Relaxed structures from a DFT study of H in place of N at the 180° domain wall on (11-20) in wurtzite AlN

They can include metastable forms and reference structures, such as a clean host or a free molecule. Learned potentials proposed many of the starting structures, and made any amorphous part.

The defect with the wall at one place (Al120HN119, charge +2), relaxed in r2SCAN+rVV10:
240
Lattice="9.9454 0 0 0 10.7515 0 -0.0003 2.6871 23.3518" pbc="T T T"
N 2.79 2.965 0.816
Al 4.705 2.977 0.828
N 7.763 2.964 0.816
Al 9.678 2.976 0.828
N 0.303 4.739 0.816
Al 2.219 4.727 0.828
N 5.277 4.74 0.817
Al 7.192 4.727 0.828
N 2.79 8.34 0.815
N 7.763 8.34 0.816
Al 4.705 8.353 0.827
Al 9.678 8.352 0.827
N 0.304 10.115 0.816
Al 2.219 10.103 0.827
N 5.277 10.115 0.816
Al 7.192 10.103 0.827
N 2.802 0.273 2.348
Al 4.692 0.271 2.346
N 7.775 0.273 2.348
Al 9.665 0.27 2.346
N 0.316 2.055 2.348
Al 2.206 2.057 2.346
N 5.288 2.056 2.348
Al 7.178 2.057 2.346
N 2.802 5.649 2.348
Al 4.692 5.647 2.346
N 7.775 5.648 2.348
Al 9.665 5.646 2.346
N 0.316 7.431 2.347
Al 2.206 7.433 2.345
N 5.288 7.431 2.347
Al 7.178 7.433 2.345
N 2.798 2.956 3.899
Al 4.695 2.957 3.896
N 7.771 2.955 3.898
Al 9.668 2.957 3.896
N 0.312 4.748 3.898
Al 2.209 4.746 3.896
N 5.284 4.748 3.898
Al 7.181 4.746 3.896
N 2.798 8.331 3.898
Al 4.695 8.334 3.895
N 7.771 8.331 3.898
Al 9.667 8.333 3.895
N 0.312 10.124 3.899
Al 2.209 10.123 3.896
N 5.284 10.124 3.898
Al 7.181 10.122 3.896
N 0.316 2.055 5.449
Al 2.206 2.058 5.447
N 5.288 2.056 5.449
Al 7.178 2.057 5.447
N 2.801 5.649 5.449
Al 4.692 5.646 5.446
N 7.774 5.648 5.449
Al 9.664 5.646 5.446
N 0.315 7.431 5.449
Al 2.205 7.433 5.446
N 5.288 7.432 5.447
Al 7.178 7.433 5.445
N 2.802 11.024 5.449
Al 4.692 11.023 5.446
N 7.775 11.024 5.449
Al 9.664 11.022 5.447
N 2.789 2.964 6.981
Al 4.705 2.977 6.965
N 7.762 2.964 6.981
Al 9.677 2.976 6.965
N 0.303 4.739 6.981
Al 2.219 4.726 6.964
N 5.276 4.74 6.98
Al 7.191 4.726 6.964
N 2.788 8.341 6.981
N 7.762 8.34 6.98
Al 4.704 8.354 6.962
Al 9.676 8.353 6.962
N 0.302 10.115 6.983
Al 2.219 10.104 6.966
N 5.276 10.116 6.981
Al 7.191 10.104 6.965
Al 2.892 2.039 8.604
Al 7.863 2.04 8.604
N 4.806 2.052 8.612
N 9.778 2.053 8.614
Al 0.405 5.662 8.601
N 2.319 5.653 8.612
Al 5.378 5.664 8.601
N 7.293 5.652 8.612
Al 2.893 7.414 8.6
N 4.807 7.428 8.609
Al 7.862 7.414 8.6
N 9.776 7.424 8.612
Al 0.405 11.043 8.602
N 2.319 11.027 8.614
Al 5.378 11.043 8.602
N 7.293 11.027 8.613
Al 0.424 2.962 10.121
N 2.312 2.96 10.145
Al 5.396 2.96 10.122
N 7.286 2.961 10.145
Al 2.913 4.741 10.116
N 4.801 4.746 10.143
Al 7.881 4.743 10.121
N 9.772 4.748 10.148
Al 0.425 8.341 10.101
N 2.31 8.336 10.148
Al 5.401 8.339 10.109
N 7.292 8.335 10.146
Al 2.912 10.124 10.124
N 4.802 10.12 10.146
Al 7.881 10.124 10.124
N 9.773 10.12 10.15
Al 2.912 2.064 11.681
N 4.808 2.064 11.692
Al 7.878 2.064 11.681
N 9.777 2.068 11.695
Al 0.435 5.638 11.672
N 2.324 5.644 11.692
Al 5.402 5.64 11.674
N 7.299 5.646 11.697
Al 2.924 7.422 11.66
N 4.808 7.434 11.68
Al 7.879 7.43 11.674
N 9.783 7.434 11.708
Al 0.424 11.04 11.668
N 2.317 11.019 11.697
Al 5.401 11.032 11.673
N 7.3 11.02 11.697
Al 0.509 8.419 13.093
Al 0.427 2.942 13.233
Al 5.404 2.945 13.234
N 2.32 2.962 13.248
N 7.303 2.96 13.247
Al 2.924 4.739 13.215
N 4.81 4.742 13.236
Al 7.882 4.746 13.229
N 7.289 8.346 13.226
Al 5.366 8.37 13.178
N 4.811 10.142 13.243
Al 7.882 10.141 13.241
Al 2.925 10.157 13.241
N 9.787 4.767 13.251
N 2.353 8.328 13.259
N 9.787 10.119 13.258
Al 2.92 2.072 14.798
N 4.816 2.067 14.798
Al 7.884 2.067 14.798
N 9.785 2.066 14.798
Al 0.507 5.49 14.798
Al 5.366 5.574 14.798
N 7.29 5.622 14.798
N 2.354 5.661 14.798
H 0.024 7.431 14.799
Al 2.974 7.44 14.798
N 4.923 7.439 14.798
Al 7.347 7.439 14.798
Al 0.44 11.036 14.798
N 2.329 11.027 14.798
Al 5.406 11.032 14.798
N 7.304 11.019 14.798
N 2.321 2.961 16.349
N 9.787 4.767 16.346
N 2.353 8.328 16.338
N 9.788 10.118 16.339
Al 0.428 2.942 16.363
Al 5.404 2.946 16.363
N 7.303 2.96 16.35
Al 2.925 4.738 16.381
N 4.81 4.742 16.361
Al 7.883 4.745 16.367
N 7.29 8.346 16.371
Al 5.367 8.37 16.419
N 4.811 10.142 16.353
Al 7.883 10.14 16.355
Al 2.926 10.157 16.355
Al 0.51 8.419 16.503
Al 2.913 2.064 17.917
N 4.809 2.063 17.905
Al 7.879 2.065 17.917
N 9.778 2.067 17.901
Al 0.436 5.637 17.926
N 2.325 5.644 17.905
Al 5.403 5.638 17.924
N 7.3 5.647 17.899
Al 2.924 7.423 17.938
N 4.809 7.433 17.916
Al 7.88 7.431 17.924
N 9.784 7.433 17.888
Al 0.425 11.039 17.93
N 2.318 11.02 17.899
Al 5.402 11.031 17.925
N 7.301 11.02 17.899
N 9.779 10.123 19.449
Al 0.423 2.959 19.471
N 2.318 2.956 19.454
Al 5.395 2.958 19.471
N 7.292 2.957 19.454
Al 2.912 4.743 19.475
N 4.807 4.75 19.456
Al 7.88 4.745 19.471
N 9.778 4.752 19.451
Al 0.423 8.338 19.49
N 2.316 8.332 19.451
Al 5.4 8.336 19.483
N 7.298 8.331 19.453
Al 2.911 10.126 19.468
N 4.808 10.124 19.453
Al 7.88 10.126 19.468
Al 0.423 5.644 21.026
N 2.312 5.648 21.005
Al 5.395 5.646 21.026
N 7.285 5.648 21.004
Al 2.909 7.431 21.027
N 4.798 7.432 21.008
Al 7.879 7.431 21.027
N 9.769 7.429 21.004
Al 0.422 11.025 21.025
N 2.311 11.023 21.002
Al 5.394 11.024 21.025
N 7.285 11.023 21.003
Al 2.908 12.808 21.023
N 4.798 12.808 21.005
Al 7.88 12.809 21.023
N 9.77 12.808 21.002
Al 0.404 2.975 22.542
N 2.319 2.964 22.536
Al 5.377 2.976 22.542
N 7.292 2.963 22.536
Al 2.891 4.726 22.544
N 4.806 4.739 22.537
Al 7.863 4.726 22.543
N 9.778 4.738 22.536
N 2.317 8.341 22.535
N 7.292 8.34 22.537
Al 0.404 8.353 22.545
Al 5.377 8.353 22.546
Al 2.891 10.103 22.541
N 4.806 10.115 22.536
Al 7.863 10.103 22.541
N 9.778 10.114 22.534

The defect with the wall at one place (Al120HN119, charge +2), relaxed in r2SCAN+rVV10:
240
Lattice="9.9454 0 0 0 10.7515 0 -0.0003 2.6871 23.3518" pbc="T T T"
N 2.808 2.964 0.819
Al 4.723 2.979 0.808
N 7.782 2.964 0.82
Al 9.695 2.98 0.808
N 0.323 4.741 0.82
Al 2.238 4.728 0.81
N 5.295 4.741 0.818
Al 7.208 4.727 0.81
N 2.808 8.34 0.818
N 7.782 8.341 0.818
Al 4.722 8.352 0.807
Al 9.695 8.35 0.807
N 0.325 10.113 0.818
Al 2.239 10.102 0.806
N 5.294 10.116 0.815
Al 7.207 10.102 0.805
Al 4.7 0.276 2.315
Al 9.676 0.278 2.306
Al 2.22 2.061 2.33
Al 7.189 2.061 2.33
Al 4.705 5.648 2.328
Al 9.677 5.65 2.326
Al 2.22 7.431 2.327
N 5.3 7.434 2.349
Al 7.188 7.429 2.322
N 2.809 0.272 2.352
N 7.791 0.273 2.354
N 0.328 2.057 2.356
N 5.299 2.057 2.352
N 2.815 5.65 2.35
N 7.788 5.648 2.351
N 0.329 7.436 2.354
N 2.801 2.957 3.903
Al 4.699 2.969 3.879
N 7.784 2.956 3.903
Al 9.676 2.977 3.874
N 0.324 4.756 3.901
Al 2.222 4.753 3.887
N 5.293 4.752 3.898
Al 7.189 4.752 3.887
N 2.801 8.335 3.903
Al 4.699 8.328 3.88
N 7.777 8.332 3.898
Al 9.665 8.327 3.878
N 0.317 10.122 3.914
Al 2.221 10.118 3.879
N 5.293 10.123 3.886
Al 7.177 10.111 3.866
Al 9.592 11.107 5.298
Al 2.219 2.078 5.447
N 5.29 2.078 5.449
Al 7.175 2.093 5.447
Al 4.697 5.634 5.44
Al 9.673 5.63 5.439
Al 2.219 7.434 5.434
N 5.291 7.43 5.442
Al 7.176 7.427 5.421
N 2.811 11.034 5.432
Al 4.734 11.057 5.384
N 0.314 2.056 5.464
N 2.798 5.649 5.452
N 7.78 5.65 5.453
N 0.314 7.455 5.457
N 7.748 11.016 5.465
N 2.796 2.956 7.004
Al 4.695 2.969 7.004
N 7.772 2.964 7.004
Al 9.661 2.972 7.004
N 0.315 4.754 7.004
Al 2.216 4.755 7.004
N 5.285 4.755 7.004
Al 7.181 4.761 7.004
Al 9.594 8.178 7.004
N 2.811 8.311 7.004
Al 4.734 8.263 7.004
N 7.747 8.35 7.004
H 0.134 10.12 7.005
Al 2.749 10.127 7.004
N 5.178 10.128 7.004
Al 7.127 10.128 7.004
N 0.313 2.055 8.545
N 7.747 11.016 8.543
Al 2.218 2.077 8.561
N 5.289 2.078 8.559
Al 7.174 2.093 8.561
N 2.797 5.649 8.556
Al 4.696 5.634 8.569
N 7.779 5.65 8.555
Al 9.672 5.63 8.569
Al 2.218 7.434 8.573
N 5.29 7.43 8.567
Al 7.175 7.427 8.587
N 0.313 7.455 8.552
N 2.81 11.034 8.576
Al 4.733 11.058 8.624
Al 9.591 11.107 8.709
N 2.8 2.957 10.105
Al 4.699 2.968 10.131
N 7.783 2.957 10.105
Al 9.675 2.976 10.136
N 0.323 4.755 10.107
Al 2.221 4.753 10.123
N 5.292 4.751 10.111
Al 7.188 4.753 10.123
N 2.8 8.335 10.105
Al 4.698 8.327 10.13
N 7.775 8.333 10.111
Al 9.664 8.326 10.132
N 0.316 10.121 10.094
Al 2.22 10.119 10.13
N 5.291 10.121 10.122
Al 7.176 10.111 10.144
N 0.321 2.06 11.655
Al 2.221 2.063 11.674
N 5.293 2.061 11.659
Al 7.19 2.063 11.674
N 2.808 5.645 11.66
Al 4.705 5.646 11.677
N 7.782 5.644 11.66
Al 9.678 5.647 11.677
N 0.323 7.44 11.657
Al 2.221 7.434 11.677
N 5.293 7.438 11.662
Al 7.189 7.431 11.681
N 2.803 11.019 11.659
Al 4.701 11.025 11.689
N 7.785 11.02 11.657
Al 9.677 11.026 11.697
N 2.816 2.96 13.209
Al 4.706 2.961 13.231
N 7.789 2.959 13.208
Al 9.678 2.962 13.231
N 0.33 4.745 13.208
Al 2.221 4.746 13.229
N 5.303 4.745 13.21
Al 7.192 4.745 13.229
N 2.816 8.336 13.21
Al 4.705 8.334 13.232
N 7.789 8.336 13.21
Al 9.678 8.332 13.232
N 0.331 10.117 13.21
Al 2.222 10.119 13.233
N 5.302 10.12 13.213
Al 7.191 10.12 13.233
Al 2.238 2.04 14.747
Al 7.209 2.04 14.747
N 0.323 2.051 14.74
N 5.295 2.052 14.742
N 2.808 5.652 14.742
Al 4.723 5.664 14.748
N 7.782 5.652 14.742
Al 9.696 5.664 14.748
N 0.323 7.426 14.742
Al 2.237 7.414 14.749
N 5.295 7.427 14.743
Al 7.209 7.414 14.749
N 2.808 11.029 14.743
N 7.783 11.029 14.741
Al 4.723 11.042 14.752
Al 9.697 11.041 14.751
Al 0.423 2.976 16.385
N 2.338 2.964 16.373
Al 5.396 2.977 16.385
N 7.311 2.964 16.373
Al 2.909 4.727 16.385
N 4.824 4.739 16.374
Al 7.881 4.727 16.385
N 9.797 4.739 16.374
N 2.338 8.34 16.374
N 7.311 8.34 16.374
Al 0.423 8.351 16.386
Al 5.395 8.352 16.386
Al 2.909 10.102 16.386
N 4.824 10.115 16.375
Al 7.881 10.103 16.386
N 9.797 10.114 16.374
Al 0.436 5.646 17.904
N 2.326 5.648 17.906
Al 5.408 5.646 17.904
N 7.298 5.648 17.906
Al 2.922 7.433 17.904
N 4.812 7.431 17.906
Al 7.895 7.433 17.904
N 9.785 7.431 17.906
Al 0.436 11.022 17.904
N 2.326 11.024 17.906
Al 5.408 11.022 17.904
N 7.299 11.024 17.905
Al 2.922 12.809 17.903
N 4.812 12.807 17.905
Al 7.895 12.809 17.903
N 9.785 12.806 17.905
Al 0.433 2.957 19.453
N 2.33 2.955 19.456
Al 5.406 2.957 19.453
N 7.303 2.955 19.456
Al 2.919 4.746 19.454
N 4.816 4.748 19.456
Al 7.892 4.746 19.454
N 9.789 4.748 19.457
Al 0.433 8.332 19.454
N 2.33 8.331 19.456
Al 5.406 8.333 19.454
N 7.303 8.331 19.456
Al 2.919 10.122 19.454
N 4.816 10.124 19.456
Al 7.892 10.122 19.454
N 9.789 10.123 19.456
Al 0.436 5.646 21.005
N 2.326 5.648 21.006
Al 5.409 5.647 21.004
N 7.299 5.648 21.007
Al 2.922 7.433 21.004
N 4.812 7.431 21.006
Al 7.895 7.433 21.005
N 9.785 7.43 21.007
Al 0.436 11.021 21.004
N 2.326 11.024 21.006
Al 5.409 11.022 21.004
N 7.299 11.024 21.006
Al 2.923 12.808 21.003
N 4.813 12.807 21.005
Al 7.895 12.808 21.004
N 9.785 12.806 21.006
Al 0.425 2.977 22.52
N 2.339 2.964 22.538
Al 5.396 2.978 22.52
N 7.312 2.964 22.539
Al 2.909 4.727 22.523
N 4.825 4.74 22.539
Al 7.882 4.728 22.523
N 9.798 4.739 22.54
N 2.338 8.339 22.539
N 7.311 8.339 22.539
Al 0.424 8.351 22.523
Al 5.396 8.352 22.523
Al 2.91 10.101 22.522
N 4.825 10.115 22.538
Al 7.882 10.102 22.522
N 9.798 10.114 22.539

The defect with the wall at one place (Al120HN119, charge +2), relaxed in r2SCAN+rVV10:
240
Lattice="9.9454 0 0 0 10.7515 0 -0.0003 2.6871 23.3518" pbc="T T T"
N 2.795 2.965 0.816
Al 4.71 2.977 0.818
N 7.768 2.965 0.816
Al 9.682 2.977 0.818
N 0.309 4.739 0.817
Al 2.224 4.728 0.819
N 5.281 4.739 0.816
Al 7.196 4.728 0.819
N 2.795 8.341 0.816
N 7.768 8.341 0.816
Al 4.71 8.352 0.819
Al 9.682 8.352 0.819
N 0.308 10.115 0.816
Al 2.223 10.103 0.818
N 5.281 10.115 0.816
Al 7.196 10.103 0.819
N 2.806 0.273 2.348
Al 4.696 0.271 2.336
N 7.779 0.273 2.348
Al 9.668 0.27 2.337
N 0.32 2.055 2.348
Al 2.21 2.057 2.336
N 5.292 2.056 2.346
Al 7.182 2.057 2.336
N 2.806 5.649 2.348
Al 4.696 5.647 2.337
N 7.779 5.648 2.348
Al 9.669 5.647 2.337
N 0.32 7.431 2.349
Al 2.21 7.434 2.337
N 5.292 7.432 2.348
Al 7.182 7.433 2.337
N 2.8 2.956 3.899
Al 4.697 2.959 3.883
N 7.774 2.956 3.899
Al 9.67 2.958 3.885
N 0.315 4.748 3.901
Al 2.212 4.747 3.888
N 5.287 4.749 3.899
Al 7.184 4.747 3.887
N 2.801 8.332 3.899
Al 4.698 8.334 3.887
N 7.774 8.331 3.899
Al 9.67 8.333 3.887
N 0.315 10.124 3.899
Al 2.212 10.122 3.886
N 5.287 10.125 3.898
Al 7.184 10.121 3.886
Al 2.208 2.058 5.437
N 5.29 2.057 5.445
Al 7.179 2.056 5.436
Al 4.695 5.649 5.439
N 7.778 5.647 5.449
Al 9.666 5.649 5.438
Al 2.209 7.434 5.44
N 5.29 7.432 5.448
Al 7.18 7.433 5.439
N 2.804 11.026 5.449
Al 4.694 11.022 5.437
N 7.777 11.025 5.448
Al 9.665 11.021 5.437
N 0.317 2.055 5.45
N 2.804 5.648 5.45
N 0.318 7.432 5.451
Al 4.705 2.983 6.945
Al 9.67 2.983 6.943
N 2.787 2.966 6.983
N 7.765 2.961 6.984
N 0.302 4.739 6.989
Al 2.222 4.732 6.96
N 5.28 4.742 6.982
Al 7.195 4.729 6.96
N 2.79 8.34 6.981
N 7.763 8.34 6.979
Al 4.707 8.354 6.959
Al 9.675 8.356 6.957
N 0.302 10.119 6.983
Al 2.22 10.1 6.954
N 5.279 10.118 6.979
Al 7.193 10.101 6.956
Al 2.914 2.023 8.583
N 4.812 2.048 8.597
Al 7.861 2.034 8.596
N 9.778 2.048 8.627
Al 0.406 5.69 8.59
N 2.315 5.654 8.616
Al 5.387 5.678 8.595
N 7.303 5.652 8.612
Al 2.896 7.421 8.604
N 4.809 7.432 8.61
Al 7.861 7.422 8.602
N 9.776 7.44 8.614
Al 0.417 11.034 8.597
N 2.322 11.028 8.611
Al 5.387 11.034 8.598
N 7.302 11.027 8.614
Al 0.514 3.057 9.965
Al 5.367 2.998 10.069
N 7.279 2.975 10.122
Al 2.925 4.781 10.134
N 4.803 4.763 10.14
Al 7.88 4.763 10.134
Al 0.426 8.322 10.129
N 2.312 8.341 10.146
Al 5.402 8.324 10.128
N 7.293 8.339 10.145
Al 2.922 10.111 10.109
N 4.8 10.114 10.134
Al 7.88 10.118 10.123
N 2.346 2.956 10.153
N 9.778 4.743 10.153
N 9.778 10.14 10.153
H 0.021 2.05 11.706
Al 2.971 2.064 11.695
N 4.921 2.065 11.693
Al 7.34 2.063 11.694
N 7.301 5.643 11.694
Al 0.437 5.661 11.696
N 2.326 5.65 11.694
Al 5.403 5.657 11.696
Al 2.916 7.447 11.697
N 4.813 7.443 11.695
Al 7.881 7.442 11.696
N 9.782 7.442 11.695
Al 0.502 10.873 11.698
Al 5.362 10.95 11.696
N 2.351 11.037 11.694
N 7.285 10.997 11.694
N 2.352 2.952 13.233
N 9.786 4.741 13.234
N 4.809 4.766 13.249
N 2.319 8.337 13.246
N 7.301 8.336 13.247
N 9.785 10.142 13.243
Al 5.364 2.994 13.315
N 7.287 2.97 13.266
Al 2.923 4.78 13.251
Al 7.881 4.764 13.251
Al 0.426 8.318 13.259
Al 5.402 8.321 13.259
Al 2.922 10.115 13.277
N 4.808 10.117 13.258
Al 7.88 10.121 13.264
Al 0.506 3.039 13.394
Al 2.923 2.047 14.834
N 4.808 2.058 14.812
Al 7.88 2.055 14.82
N 9.784 2.057 14.784
N 2.317 5.644 14.795
N 7.3 5.644 14.795
Al 0.424 5.662 14.825
Al 5.402 5.656 14.821
Al 2.912 7.44 14.814
N 4.808 7.439 14.801
Al 7.879 7.44 14.813
N 9.777 7.442 14.798
Al 0.435 11.013 14.823
N 2.324 11.02 14.801
Al 5.402 11.015 14.82
N 7.299 11.023 14.796
N 2.316 2.957 16.346
N 7.298 2.955 16.348
N 4.808 4.747 16.349
N 9.779 4.747 16.345
N 2.318 8.332 16.35
N 9.778 10.126 16.347
Al 0.423 2.962 16.387
Al 5.4 2.96 16.38
Al 2.911 4.751 16.365
Al 7.88 4.75 16.366
Al 0.423 8.334 16.369
Al 5.395 8.333 16.368
N 7.292 8.333 16.35
Al 2.912 10.119 16.373
N 4.807 10.125 16.352
Al 7.88 10.121 16.369
N 4.804 2.06 17.905
Al 0.421 5.646 17.918
N 2.317 5.643 17.9
Al 5.393 5.646 17.918
N 7.29 5.644 17.901
Al 2.907 7.435 17.917
N 4.803 7.435 17.903
Al 7.878 7.436 17.916
N 9.776 7.435 17.901
Al 0.421 11.017 17.919
N 2.317 11.021 17.902
Al 5.393 11.019 17.92
N 7.29 11.02 17.902
Al 2.907 12.81 17.92
Al 7.877 12.81 17.92
N 9.775 12.808 17.902
Al 0.419 2.957 19.467
N 2.315 2.956 19.454
Al 5.392 2.958 19.467
N 7.289 2.956 19.455
Al 2.906 4.747 19.463
N 4.802 4.748 19.454
Al 7.878 4.747 19.463
N 9.775 4.747 19.453
Al 0.419 8.332 19.464
N 2.316 8.331 19.454
Al 5.391 8.332 19.464
N 7.289 8.331 19.455
Al 2.906 10.121 19.465
N 4.802 10.123 19.456
Al 7.877 10.121 19.464
N 9.775 10.123 19.454
Al 0.421 5.646 21.016
N 2.311 5.648 21.003
Al 5.394 5.647 21.016
N 7.284 5.648 21.004
Al 2.908 7.432 21.016
N 4.798 7.431 21.005
Al 7.88 7.432 21.016
N 9.77 7.43 21.004
Al 0.421 11.021 21.017
N 2.311 11.024 21.005
Al 5.394 11.022 21.017
N 7.284 11.024 21.005
Al 2.908 12.808 21.017
N 4.797 12.807 21.006
Al 7.88 12.808 21.017
N 9.77 12.806 21.004
Al 0.407 2.975 22.534
N 2.322 2.965 22.536
Al 5.38 2.976 22.535
N 7.295 2.964 22.536
Al 2.893 4.727 22.533
N 4.808 4.739 22.536
Al 7.866 4.727 22.534
N 9.781 4.738 22.536
N 2.322 8.34 22.536
N 7.295 8.34 22.536
Al 0.407 8.351 22.534
Al 5.38 8.352 22.534
Al 2.893 10.102 22.534
N 4.808 10.114 22.537
Al 7.866 10.102 22.534
N 9.781 10.114 22.536

The defect with the wall at one place (Al120HN119, charge +2), relaxed in r2SCAN+rVV10:
240
Lattice="9.9454 0 0 0 10.7515 0 -0.0003 2.6871 23.3518" pbc="T T T"
N 2.796 2.965 0.815
Al 4.711 2.977 0.818
N 7.77 2.965 0.815
Al 9.684 2.976 0.818
N 0.31 4.739 0.816
Al 2.225 4.728 0.819
N 5.283 4.739 0.816
Al 7.198 4.728 0.819
N 2.796 8.341 0.816
N 7.769 8.341 0.816
Al 4.711 8.352 0.819
Al 9.684 8.351 0.819
N 0.31 10.114 0.816
Al 2.225 10.103 0.818
N 5.283 10.114 0.815
Al 7.198 10.103 0.818
N 2.808 0.272 2.347
Al 4.698 0.27 2.335
N 7.781 0.272 2.347
Al 9.671 0.27 2.336
N 0.322 2.054 2.347
Al 2.212 2.056 2.335
N 5.295 2.055 2.346
Al 7.184 2.056 2.334
N 2.808 5.648 2.348
Al 4.698 5.647 2.336
N 7.781 5.648 2.348
Al 9.671 5.646 2.337
N 0.322 7.43 2.348
Al 2.212 7.432 2.337
N 5.295 7.431 2.347
Al 7.184 7.432 2.336
N 2.804 2.956 3.897
Al 4.701 2.957 3.885
N 7.778 2.956 3.895
Al 9.674 2.956 3.886
N 0.318 4.746 3.899
Al 2.215 4.747 3.889
N 5.291 4.747 3.897
Al 7.188 4.747 3.889
N 2.804 8.331 3.898
Al 4.702 8.331 3.889
N 7.777 8.331 3.897
Al 9.674 8.331 3.889
N 0.319 10.122 3.896
Al 2.216 10.121 3.888
N 5.291 10.122 3.895
Al 7.188 10.121 3.887
Al 2.215 2.057 5.43
N 5.29 2.059 5.446
Al 7.186 2.057 5.427
Al 4.7 5.645 5.432
Al 9.673 5.645 5.434
Al 2.215 7.434 5.434
N 5.289 7.435 5.45
Al 7.186 7.434 5.433
Al 4.701 11.018 5.431
N 7.777 11.019 5.449
Al 9.673 11.018 5.43
N 0.318 2.058 5.451
N 2.802 5.642 5.452
N 7.777 5.642 5.452
N 0.318 7.434 5.451
N 2.803 11.019 5.45
N 2.805 2.959 7
Al 4.695 2.962 6.975
N 7.778 2.959 6.997
Al 9.663 2.963 6.973
N 0.318 4.741 7.008
Al 2.211 4.748 6.991
N 5.29 4.744 7
Al 7.179 4.747 6.988
N 2.806 8.333 7.001
Al 4.697 8.332 6.988
N 7.78 8.334 6.999
Al 9.667 8.334 6.986
N 0.321 10.12 7
Al 2.212 10.114 6.984
N 5.294 10.118 6.996
Al 7.182 10.115 6.982
N 0.315 2.049 8.531
Al 2.25 2.021 8.498
Al 7.188 2.03 8.489
N 5.273 2.051 8.523
N 7.764 5.65 8.536
N 2.787 5.651 8.537
Al 4.705 5.672 8.506
Al 9.669 5.676 8.502
N 0.302 7.431 8.533
Al 2.221 7.418 8.514
N 5.279 7.43 8.531
Al 7.193 7.418 8.511
N 2.798 11.018 8.53
Al 4.715 11.031 8.504
N 7.767 11.026 8.529
Al 9.676 11.037 8.5
Al 0.467 3.067 10.034
Al 5.355 3 10.111
N 7.31 2.967 10.14
Al 2.909 10.092 10.143
Al 7.858 10.101 10.147
N 2.329 2.963 10.176
Al 7.857 4.747 10.164
N 9.774 4.747 10.183
Al 2.908 4.754 10.168
N 4.813 4.751 10.163
Al 0.402 8.339 10.154
N 2.314 8.345 10.168
Al 5.386 8.341 10.159
N 7.303 8.34 10.162
N 4.813 10.11 10.157
N 9.78 10.133 10.164
Al 2.956 2.064 11.69
N 4.883 2.061 11.694
Al 7.437 2.062 11.695
H 9.907 2.058 11.671
N 7.29 5.648 11.698
Al 0.434 5.668 11.695
N 2.317 5.654 11.698
Al 5.399 5.657 11.692
Al 2.914 7.446 11.691
N 4.803 7.438 11.697
Al 7.879 7.441 11.692
N 9.772 7.442 11.699
Al 0.498 10.862 11.691
N 2.334 11.041 11.695
Al 5.367 10.969 11.693
N 7.286 11.006 11.696
N 2.342 2.954 13.237
N 4.809 4.763 13.25
N 9.78 4.752 13.24
N 2.316 8.339 13.246
N 7.297 8.336 13.246
N 9.78 10.146 13.243
Al 5.366 2.987 13.3
N 7.293 2.968 13.263
Al 2.924 4.782 13.254
Al 7.875 4.769 13.255
Al 0.424 8.321 13.262
Al 5.398 8.324 13.259
Al 2.921 10.117 13.277
N 4.808 10.122 13.254
Al 7.876 10.12 13.267
Al 0.509 3.062 13.426
Al 2.925 2.049 14.834
N 4.81 2.06 14.808
Al 7.876 2.056 14.824
N 9.779 2.059 14.79
N 2.315 5.646 14.796
N 7.297 5.646 14.798
Al 0.422 5.671 14.83
Al 5.398 5.655 14.82
Al 2.91 7.443 14.813
N 4.806 7.44 14.801
Al 7.875 7.443 14.814
N 9.774 7.447 14.8
Al 0.434 11.016 14.823
N 2.323 11.023 14.801
Al 5.399 11.016 14.819
N 7.297 11.024 14.797
N 2.315 2.958 16.347
N 7.296 2.958 16.35
N 4.806 4.749 16.35
N 9.778 4.749 16.347
N 9.777 10.129 16.348
Al 0.423 2.964 16.394
Al 5.398 2.962 16.378
Al 2.91 4.753 16.366
Al 7.878 4.753 16.367
Al 0.421 8.337 16.371
N 2.317 8.334 16.35
Al 5.393 8.334 16.368
N 7.29 8.335 16.351
Al 2.911 10.121 16.373
N 4.806 10.126 16.352
Al 7.878 10.123 16.37
N 4.803 2.061 17.904
Al 0.42 5.648 17.92
N 2.316 5.645 17.901
Al 5.392 5.647 17.918
N 7.29 5.646 17.902
Al 2.906 7.437 17.917
N 4.803 7.437 17.902
Al 7.877 7.438 17.917
N 9.775 7.437 17.901
Al 0.42 11.018 17.921
N 2.317 11.022 17.903
Al 5.392 11.02 17.919
N 7.29 11.022 17.902
Al 2.907 12.811 17.921
Al 7.876 12.811 17.922
N 9.773 12.809 17.905
Al 0.419 2.958 19.469
N 2.315 2.957 19.454
Al 5.391 2.959 19.467
N 7.288 2.957 19.456
Al 2.906 4.748 19.463
N 4.802 4.749 19.454
Al 7.877 4.748 19.464
N 9.775 4.748 19.453
Al 0.419 8.333 19.465
N 2.315 8.332 19.455
Al 5.391 8.333 19.464
N 7.288 8.332 19.455
Al 2.906 10.123 19.465
N 4.802 10.124 19.455
Al 7.877 10.123 19.465
N 9.774 10.123 19.455
Al 0.422 5.647 21.017
N 2.312 5.648 21.004
Al 5.395 5.648 21.016
N 7.285 5.649 21.004
Al 2.908 7.433 21.016
N 4.798 7.432 21.005
Al 7.881 7.433 21.016
N 9.771 7.431 21.004
Al 0.422 11.022 21.017
N 2.312 11.024 21.005
Al 5.394 11.023 21.017
N 7.284 11.024 21.005
Al 2.908 12.808 21.017
N 4.798 12.807 21.005
Al 7.88 12.809 21.017
N 9.77 12.806 21.005
Al 0.408 2.976 22.535
N 2.323 2.965 22.536
Al 5.381 2.976 22.534
N 7.296 2.965 22.536
Al 2.895 4.727 22.533
N 4.809 4.739 22.535
Al 7.867 4.728 22.533
N 9.782 4.738 22.535
N 2.323 8.34 22.536
N 7.296 8.341 22.536
Al 0.408 8.351 22.534
Al 5.381 8.352 22.534
Al 2.895 10.103 22.534
N 4.809 10.114 22.536
Al 7.867 10.103 22.534
N 9.782 10.114 22.536
